Relaxed point defects in Zr2ON2 (C2/m)

Each is one defect in a periodic cell, named by the atoms that it adds and removes. Nearby atoms may have rearranged, and its site needn't be the most stable one. Unless it was free, the lattice is the bulk crystal's, which may come from another functional.

Ga in place of one Zr atom (GaN30O15Zr29, atomic moments summing to 0.7 μB), loosely relaxed in r2SCAN:
75
Lattice="5.3533 1.648 8.1047 1.4863 6.5921 -8.0982 -6.8396 8.2401 -0.0065" pbc="T T T"
Zr -2.864 11.528 -7.026
Zr 0.806 8.276 -6.604
N -4.085 13.32 -5.696
N 0.163 6.599 -5.463
N 0.489 9.86 -5.331
O -2.07 8.274 -4.989
O -1.961 11.556 -5.008
Zr -4.29 11.613 -4.259
Ga 2.676 6.599 -4.08
Zr -1.089 9.892 -3.855
Zr -1.215 6.596 -3.848
Zr -1.02 13.181 -3.834
O 3.537 8.164 -3.101
O -3.428 9.929 -3.069
O -3.337 13.258 -3.096
N 0.986 6.61 -3.005
N 0.99 3.313 -2.795
N 0.998 9.875 -2.787
N -1.305 4.942 -2.324
N -1.312 8.249 -2.332
N -1.29 11.525 -2.323
N -1.255 14.82 -2.31
Zr 0.731 4.991 -1.644
Zr 0.706 8.219 -1.605
Zr -6.104 9.906 -1.564
Zr 0.719 11.517 -1.551
Zr -2.508 9.886 -1.075
Zr -2.459 13.19 -1.082
Zr -2.493 6.599 -1.048
Zr 4.404 8.229 -1.046
N 2.398 4.923 -0.317
N 2.409 8.222 -0.323
N 2.417 11.554 -0.277
N -4.442 6.614 -0.21
N -4.454 9.875 -0.223
O 0.038 6.569 -0.052
O -0.034 3.277 -0.027
O 6.747 8.236 -0.038
O 0.066 9.898 0.026
O 0.006 13.191 0.007
N -2.409 4.948 0.277
N 4.404 6.573 0.307
N -2.393 8.249 0.252
N 4.397 9.881 0.308
N -2.406 11.534 0.266
Zr 2.422 6.584 1.031
Zr 2.406 9.877 1.031
Zr 2.494 3.307 1.067
Zr -4.35 8.246 1.208
Zr -0.687 4.917 1.53
Zr 6.162 6.568 1.511
Zr -0.801 8.249 1.627
Zr -0.703 11.56 1.554
N 1.308 4.881 2.308
N 1.261 8.236 2.312
N 1.291 11.6 2.33
N 1.268 1.527 2.403
N -0.933 6.525 2.79
N -0.94 9.943 2.805
N -1.003 13.221 2.771
O -3.115 8.236 2.974
O 3.409 3.271 3.085
O 3.29 6.568 3.115
Zr 1.073 3.223 3.849
Zr 1.068 6.562 3.83
Zr 1.065 9.921 3.834
Zr 4.256 4.937 4.253
Zr -2.521 9.883 4.277
O 1.962 4.901 5.011
O 1.913 8.241 5.039
N -0.482 6.581 5.332
N -0.485 9.897 5.333
N 4.07 3.306 5.787
Zr -0.729 8.245 6.548
Zr 2.892 4.934 7.039

Ga in place of one Zr atom (GaN30O15Zr29, charge +2, atomic moments summing to 0.7 μB), loosely relaxed in r2SCAN:
75
Lattice="5.3533 1.648 8.1047 1.4863 6.5921 -8.0982 -6.8396 8.2401 -0.0065" pbc="T T T"
Zr -2.894 11.571 -7.097
Zr 0.754 8.184 -6.574
N -4.034 13.184 -5.821
N 0.504 6.529 -5.367
N 0.494 9.845 -5.346
O -1.955 8.207 -5.036
O -1.97 11.53 -5.023
Zr 2.509 6.57 -4.304
Zr -4.253 11.529 -4.283
Zr -1.032 6.551 -3.87
Zr -1.04 9.92 -3.859
Zr -1.062 13.189 -3.881
O 3.401 8.258 -3.092
O -3.382 9.909 -3.118
O -3.477 13.189 -3.091
N 0.984 3.273 -2.812
N 0.972 6.643 -2.815
N 0.967 9.932 -2.792
N -1.255 4.935 -2.35
N -1.318 8.263 -2.324
N -1.319 11.565 -2.331
N -1.341 14.824 -2.294
Zr 0.776 4.976 -1.621
Zr 0.711 8.276 -1.567
Zr 0.685 1.756 -1.491
Zr 0.687 11.567 -1.538
Zr -2.484 13.181 -1.083
Zr -2.363 6.614 -1.038
Zr 4.375 8.237 -0.972
Zr -2.333 9.911 -0.986
N -4.353 6.71 -0.351
N 2.411 4.918 -0.279
N 2.384 8.223 -0.281
N -4.339 9.845 -0.335
N 2.418 11.588 -0.34
O 0.053 3.182 -0.073
O -0.014 6.531 -0.06
O 0.113 13.363 -0.08
O 0.044 10.062 -0.042
N -2.404 4.947 0.246
N 4.409 6.572 0.303
N 4.384 9.919 0.283
N -2.335 11.565 0.351
N -2.197 8.29 0.466
Zr 2.377 9.93 0.978
Zr 2.485 3.281 1.056
Zr 2.454 6.572 1.064
Zr -4.254 8.254 1.081
Ga -0.601 7.882 1.446
Zr -0.731 4.917 1.545
Zr -0.698 14.736 1.515
Zr -0.736 11.327 1.754
N 1.313 11.542 2.242
N 1.304 1.624 2.293
N 1.283 4.921 2.296
N 1.114 8.296 2.272
N -0.962 13.108 2.746
N -1.009 6.529 2.767
O 3.405 3.272 3.042
O 3.359 6.606 3.065
O -3.445 8.244 3.115
N -0.776 10.197 3.629
Zr 1.016 3.307 3.812
Zr 1.03 6.592 3.833
Zr 1.423 9.882 3.885
Zr 4.269 4.926 4.237
Zr -2.878 9.872 4.338
N -0.61 9.827 4.91
O 1.965 4.945 4.963
O 2.024 8.195 4.981
N -0.508 6.648 5.302
N 4.049 3.302 5.764
Zr -0.794 8.221 6.546
Zr 2.867 4.956 6.995
O 5.275 1.695 7.977

Ga in place of one Zr atom (GaN30O15Zr29, charge -1), relaxed in r2SCAN:
75
Lattice="5.3533 1.648 8.1047 1.4863 6.5921 -8.0982 -6.8396 8.2401 -0.0065" pbc="T T T"
Zr -2.9 11.546 -7.056
Zr 0.764 8.246 -6.566
N -4.052 13.196 -5.781
N 0.483 6.587 -5.335
N 0.48 9.896 -5.34
O -1.992 8.214 -5.023
O -1.981 11.536 -5.018
Zr 2.541 6.603 -4.265
Zr -4.284 11.527 -4.269
Zr -1.089 6.584 -3.864
Zr -1.089 9.89 -3.87
Zr -1.049 13.191 -3.847
O 3.458 8.246 -3.089
O -3.38 9.885 -3.096
O -3.449 13.188 -3.071
N 0.993 3.268 -2.8
N 0.979 6.636 -2.791
N 0.977 9.861 -2.791
N -1.288 4.926 -2.353
N -1.326 8.237 -2.312
N -1.29 11.547 -2.347
N -1.289 14.827 -2.307
Zr 0.747 4.967 -1.598
Zr 0.74 11.521 -1.582
Zr 0.661 8.244 -1.509
Zr -6.105 9.894 -1.543
Zr 4.38 8.237 -1.051
Zr -2.486 13.187 -1.083
Zr -2.369 6.599 -1.008
Zr -2.386 9.881 -1.022
N 2.404 4.931 -0.281
N -4.353 6.659 -0.271
N 2.389 8.235 -0.285
N -4.36 9.831 -0.27
N 2.412 11.549 -0.286
O -0.032 6.414 -0.125
O 0 10.066 -0.106
O 0.05 3.217 -0.004
O 6.752 8.245 -0.036
O 0.076 13.26 0.011
N -2.417 4.916 0.273
N 4.402 6.581 0.284
N 4.397 9.893 0.279
N -2.411 11.56 0.275
N -2.215 8.246 0.422
Zr 2.461 3.288 1.058
Zr 2.437 6.59 1.064
Zr -4.242 8.241 1.118
Zr 2.424 9.888 1.056
Zr -0.709 4.998 1.535
Zr 6.129 6.575 1.543
Zr -0.712 11.464 1.55
Ga -0.772 8.24 1.757
N 1.293 1.643 2.32
N 1.293 4.941 2.317
N 1.178 8.241 2.262
N 1.295 11.53 2.319
N -1.02 6.588 2.774
N -1.019 9.877 2.795
N -0.994 13.172 2.755
O 3.375 3.299 3.086
O 3.359 6.609 3.075
O -3.466 8.24 3.139
Zr 1.058 3.293 3.834
Zr 1.046 6.609 3.84
Zr 1.054 9.881 3.86
Zr 4.294 4.933 4.243
Zr -2.55 9.886 4.268
O 1.919 4.942 5.017
O 1.973 8.234 4.981
N -0.492 6.63 5.313
N -0.483 9.89 5.338
N 4.066 3.308 5.771
Zr -0.754 8.247 6.571
Zr 2.875 4.938 7.02

V in place of one Zr atom (N30O15VZr29, charge +1), loosely relaxed in r2SCAN:
75
Lattice="5.3533 1.648 8.1047 1.4863 6.5921 -8.0982 -6.8396 8.2401 -0.0065" pbc="T T T"
Zr -2.838 11.48 -7.042
Zr 0.739 8.303 -6.682
N -4.159 13.435 -5.582
N 0.378 6.591 -5.425
N 0.488 9.853 -5.355
O -2.026 8.241 -5.009
O -2.004 11.582 -5.012
V 2.022 6.598 -4.608
Zr -4.267 11.586 -4.189
Zr -1.157 6.599 -3.859
Zr -1.064 9.89 -3.873
Zr -1.024 13.182 -3.837
N 1.032 6.636 -2.951
O 3.541 8.384 -3.006
O -3.452 9.912 -3.033
O -3.417 13.069 -2.991
N 0.978 3.3 -2.801
N 0.986 9.886 -2.785
N -1.293 8.25 -2.358
N -1.258 4.948 -2.337
N -1.269 11.512 -2.335
N -1.281 14.815 -2.344
Zr 0.79 4.997 -1.655
Zr 0.701 8.248 -1.558
Zr -6.068 9.889 -1.568
Zr 0.72 11.527 -1.561
Zr -2.448 6.581 -1.053
Zr 4.372 8.244 -1.084
Zr -2.465 9.894 -1.071
Zr -2.5 13.181 -1.13
N 2.385 4.932 -0.275
N 2.385 8.228 -0.285
N 2.418 11.544 -0.284
N -4.427 6.608 -0.168
N -4.436 9.873 -0.155
O 0.007 6.534 -0.077
O 6.748 8.23 -0.055
O 0.022 3.211 0.029
O 0.037 9.917 0.002
O 0.047 13.247 0.048
N -2.355 8.243 0.219
N -2.389 4.918 0.269
N 4.381 6.578 0.276
N 4.378 9.889 0.287
N -2.388 11.557 0.254
Zr 2.395 9.876 1.048
Zr 2.53 3.352 1.072
Zr 2.422 6.599 1.06
Zr -4.285 8.238 1.164
Zr 6.078 6.531 1.431
Zr -0.642 4.925 1.523
Zr -0.676 11.547 1.555
Zr -0.873 8.248 1.696
N 1.333 4.906 2.33
N 1.223 8.234 2.339
N 1.319 11.566 2.328
N 1.199 1.401 2.53
N -0.999 13.219 2.747
N -0.934 6.487 2.81
N -0.936 9.977 2.831
O -2.997 8.236 2.891
O 3.38 3.247 3.085
O 3.346 6.603 3.097
Zr 1.071 6.573 3.842
Zr 1.074 9.904 3.846
Zr 1.104 3.242 3.934
Zr 4.294 4.939 4.251
Zr -2.534 9.885 4.283
O 1.972 4.922 5.023
O 1.971 8.231 5.046
N -0.48 6.599 5.34
N -0.476 9.875 5.341
N 4.122 3.334 5.798
Zr -0.74 8.25 6.562
Zr 2.894 4.938 7.012

V in place of one Zr atom (N30O15VZr29, charge -1, atomic moments summing to 1.8 μB), loosely relaxed in r2SCAN:
75
Lattice="5.3533 1.648 8.1047 1.4863 6.5921 -8.0982 -6.8396 8.2401 -0.0065" pbc="T T T"
Zr -2.902 11.544 -7.051
Zr 0.764 8.253 -6.549
N -4.052 13.185 -5.783
N 0.493 6.587 -5.323
N 0.488 9.907 -5.328
O -1.971 8.224 -5.023
O -1.967 11.538 -5.016
Zr 2.546 6.6 -4.26
Zr -4.289 11.523 -4.265
Zr -1.077 6.587 -3.852
Zr -1.079 9.886 -3.856
Zr -1.043 13.198 -3.855
O 3.464 8.25 -3.091
O -3.388 9.883 -3.097
O -3.437 13.181 -3.076
N 0.993 3.283 -2.79
N 0.986 6.631 -2.774
N 0.981 9.863 -2.773
N -1.291 4.932 -2.345
N -1.323 8.236 -2.315
N -1.293 11.546 -2.341
N -1.295 14.828 -2.317
Zr 0.732 4.966 -1.576
Zr 0.727 11.524 -1.566
Zr 0.659 8.243 -1.491
Zr -6.12 9.894 -1.55
Zr -2.488 13.186 -1.085
Zr -2.417 6.6 -1.032
Zr 4.39 8.238 -1.049
Zr -2.429 9.878 -1.041
N 2.404 4.936 -0.277
N -4.386 6.642 -0.276
N 2.404 8.236 -0.277
N -4.391 9.842 -0.271
N 2.409 11.543 -0.281
O -0.025 6.466 -0.065
O 0.046 3.236 0.006
O 6.746 8.244 -0.042
O -0.005 10.011 -0.044
O 0.064 13.245 0.013
N -2.419 4.927 0.273
N 4.416 6.578 0.284
N 4.411 9.9 0.28
N -2.415 11.55 0.27
N -2.274 8.242 0.357
Zr 2.455 3.29 1.063
Zr 2.46 6.589 1.067
Zr -4.258 8.238 1.105
Zr 2.448 9.887 1.062
Zr -0.716 5.01 1.542
Zr 6.128 6.569 1.555
V -0.681 8.245 1.617
Zr -0.721 11.451 1.551
N 1.293 1.649 2.324
N 1.293 4.952 2.32
N 1.238 8.24 2.277
N 1.294 11.521 2.319
N -1.004 6.645 2.755
N -1.008 9.819 2.771
N -0.99 13.159 2.761
O 3.391 3.296 3.081
O 3.38 6.603 3.079
O -3.483 8.238 3.133
Zr 1.056 3.302 3.848
Zr 1.04 6.609 3.828
Zr 1.049 9.876 3.842
Zr 4.297 4.937 4.247
Zr -2.549 9.879 4.255
O 1.926 4.947 5.018
O 1.961 8.239 4.991
N -0.499 6.612 5.312
N -0.498 9.892 5.32
N 4.059 3.308 5.768
Zr -0.767 8.246 6.56
Zr 2.87 4.944 7.02

V in place of one Zr atom (N30O15VZr29, charge -3, atomic moments summing to 1.9 μB), loosely relaxed in r2SCAN:
75
Lattice="5.3533 1.648 8.1047 1.4863 6.5921 -8.0982 -6.8396 8.2401 -0.0065" pbc="T T T"
Zr -2.905 11.55 -7.032
Zr 0.792 8.209 -6.554
N -4.007 13.251 -5.821
N 0.403 6.602 -5.335
N 0.485 9.851 -5.323
O -2.029 8.247 -5.009
O -1.966 11.553 -4.995
V 2.318 6.601 -4.301
Zr -4.282 11.653 -4.242
Zr -1.104 6.584 -3.845
Zr -1.078 9.883 -3.85
Zr -1.037 13.188 -3.842
O 3.474 8.212 -3.111
O -3.391 9.924 -3.104
O -3.394 13.22 -3.101
N 0.988 3.284 -2.788
N 0.924 6.616 -2.802
N 0.981 9.883 -2.773
N -1.32 4.926 -2.302
N -1.331 8.258 -2.335
N -1.296 11.542 -2.312
N -1.296 14.825 -2.314
Zr 0.705 4.976 -1.596
Zr 0.655 8.213 -1.536
Zr -6.117 9.901 -1.543
Zr 0.718 11.516 -1.546
Zr -2.469 6.586 -1.055
Zr 4.361 8.231 -1.104
Zr -2.489 9.901 -1.073
Zr -2.507 13.198 -1.12
N 2.389 4.945 -0.302
N -4.409 6.61 -0.298
N 2.394 8.225 -0.295
N -4.423 9.896 -0.299
N 2.426 11.528 -0.298
O -0.039 3.262 -0.02
O -0.052 6.567 -0.025
O 6.823 8.23 0
O 0.004 9.928 0.016
O 0.072 13.207 0.03
N -2.393 8.253 0.242
N -2.424 4.936 0.306
N 4.42 6.581 0.29
N 4.407 9.866 0.308
N -2.408 11.559 0.279
Zr 2.444 9.882 1.049
Zr 2.482 3.29 1.092
Zr 2.467 6.58 1.06
Zr -4.371 8.248 1.196
Zr -0.678 4.9 1.527
Zr -0.683 11.58 1.544
Zr 6.149 6.627 1.558
Zr -0.869 8.244 1.673
N 1.346 1.6 2.279
N 1.325 4.904 2.285
N 1.227 8.235 2.313
N 1.316 11.575 2.294
N -0.937 6.49 2.81
N -0.936 9.976 2.815
N -1 13.227 2.775
O -3.006 8.24 2.905
O 3.408 3.283 3.097
O 3.332 6.578 3.102
Zr 1.074 6.559 3.831
Zr 1.072 9.925 3.832
Zr 1.071 3.183 3.876
Zr 4.286 4.933 4.261
Zr -2.525 9.891 4.265
O 1.965 4.906 5.005
O 1.962 8.234 5
N -0.486 6.594 5.334
N -0.485 9.885 5.334
N 4.049 3.288 5.815
Zr -0.75 8.243 6.57
Zr 2.905 4.929 7.039

V in place of one Zr atom (N30O15VZr29, charge -2, atomic moments summing to 2.6 μB), loosely relaxed in r2SCAN:
75
Lattice="5.3533 1.648 8.1047 1.4863 6.5921 -8.0982 -6.8396 8.2401 -0.0065" pbc="T T T"
Zr -2.907 11.55 -7.035
Zr 0.79 8.207 -6.545
N -4.013 13.249 -5.809
N 0.407 6.592 -5.335
N 0.486 9.846 -5.321
O -2.029 8.248 -5.014
O -1.962 11.549 -5.004
V 2.34 6.601 -4.297
Zr -4.281 11.65 -4.242
Zr -1.083 9.887 -3.852
Zr -1.109 6.594 -3.847
Zr -1.045 13.183 -3.844
O 3.467 8.211 -3.102
O -3.409 9.93 -3.098
O -3.403 13.218 -3.097
N 0.975 3.293 -2.785
N 0.913 6.618 -2.793
N 0.973 9.883 -2.771
N -1.322 4.924 -2.327
N -1.335 8.261 -2.347
N -1.299 11.542 -2.323
N -1.294 14.826 -2.333
Zr 0.704 4.982 -1.594
Zr -6.115 9.902 -1.551
Zr 0.655 8.218 -1.538
Zr 0.713 11.521 -1.55
Zr -2.48 6.59 -1.059
Zr 4.343 8.227 -1.088
Zr -2.491 9.899 -1.072
Zr -2.516 13.196 -1.109
N 2.383 4.942 -0.291
N -4.418 6.61 -0.288
N 2.385 8.227 -0.286
N -4.429 9.892 -0.288
N 2.414 11.531 -0.288
O -0.038 3.265 -0.014
O -0.047 6.565 -0.017
O 6.818 8.232 0
O -0.005 9.928 0.018
O 0.058 13.203 0.025
N -2.395 8.25 0.237
N -2.423 4.937 0.29
N 4.417 6.581 0.279
N 4.406 9.867 0.292
N -2.413 11.558 0.272
Zr 2.476 3.286 1.084
Zr 2.453 6.581 1.058
Zr 2.434 9.886 1.052
Zr -4.373 8.247 1.18
Zr -0.688 4.898 1.538
Zr -0.694 11.576 1.547
Zr 6.147 6.622 1.564
Zr -0.881 8.241 1.681
N 1.339 1.596 2.294
N 1.314 4.899 2.304
N 1.221 8.235 2.324
N 1.307 11.578 2.309
N -0.94 6.488 2.814
N -0.939 9.981 2.818
N -1 13.225 2.776
O -3.004 8.238 2.902
O 3.412 3.284 3.094
O 3.332 6.581 3.095
Zr 1.068 6.564 3.834
Zr 1.068 9.92 3.834
Zr 1.071 3.181 3.876
Zr 4.272 4.939 4.26
Zr -2.534 9.884 4.262
O 1.953 4.903 5.009
O 1.953 8.236 5.007
N -0.493 6.594 5.336
N -0.494 9.888 5.336
N 4.055 3.293 5.79
Zr -0.753 8.245 6.562
Zr 2.886 4.929 7.048

V in place of one Zr atom (N30O15VZr29, atomic moments summing to 0.9 μB), loosely relaxed in r2SCAN:
75
Lattice="5.3533 1.648 8.1047 1.4863 6.5921 -8.0982 -6.8396 8.2401 -0.0065" pbc="T T T"
Zr -2.918 11.552 -7.054
Zr 0.759 8.245 -6.55
N -4.055 13.194 -5.777
N 0.482 6.584 -5.321
N 0.471 9.903 -5.332
O -1.996 8.21 -5.018
O -1.975 11.544 -5.016
Zr 2.533 6.607 -4.252
Zr -4.294 11.528 -4.26
Zr -1.089 6.584 -3.851
Zr -1.102 9.892 -3.859
Zr -1.074 13.196 -3.829
O 3.469 8.253 -3.08
O -3.388 9.881 -3.095
O -3.456 13.186 -3.061
N 0.984 3.271 -2.793
N 0.973 6.643 -2.77
N 0.961 9.849 -2.779
N -1.295 4.928 -2.345
N -1.346 8.235 -2.3
N -1.303 11.548 -2.334
N -1.294 14.824 -2.304
Zr 0.744 4.969 -1.59
Zr 0.734 11.514 -1.586
Zr 0.635 8.241 -1.473
Zr -6.115 9.895 -1.539
Zr -2.508 13.188 -1.079
Zr -2.374 6.594 -1.006
Zr 4.371 8.238 -1.039
Zr -2.395 9.886 -1.018
N 2.391 4.938 -0.262
N -4.357 6.664 -0.274
N 2.382 8.238 -0.261
N -4.366 9.826 -0.262
N 2.398 11.541 -0.277
O -0.057 6.417 -0.104
O -0.039 10.065 -0.092
O 0.064 3.239 0.032
O 6.753 8.239 -0.038
O 0.096 13.248 0.035
N -2.431 4.912 0.28
N 4.404 6.577 0.291
N 4.401 9.899 0.282
N -2.426 11.567 0.281
N -2.208 8.242 0.429
Zr 2.443 3.281 1.068
Zr 2.45 6.583 1.073
Zr -4.254 8.24 1.132
Zr 2.442 9.901 1.067
Zr -0.716 4.973 1.516
Zr 6.13 6.579 1.549
Zr -0.718 11.486 1.525
V -0.749 8.24 1.769
N 1.284 1.647 2.331
N 1.271 4.955 2.341
N 1.139 8.243 2.26
N 1.278 11.515 2.333
N -1.037 6.663 2.732
N -1.037 9.808 2.751
N -0.998 13.164 2.76
O 3.385 3.296 3.085
O 3.347 6.615 3.083
O -3.499 8.241 3.158
Zr 1.046 6.604 3.847
Zr 1.04 3.294 3.852
Zr 1.055 9.884 3.865
Zr 4.291 4.932 4.248
Zr -2.58 9.887 4.281
O 1.897 4.946 5.032
O 1.952 8.234 4.971
N -0.521 6.618 5.291
N -0.515 9.898 5.311
N 4.059 3.313 5.78
Zr -0.754 8.251 6.562
Zr 2.856 4.94 7.018
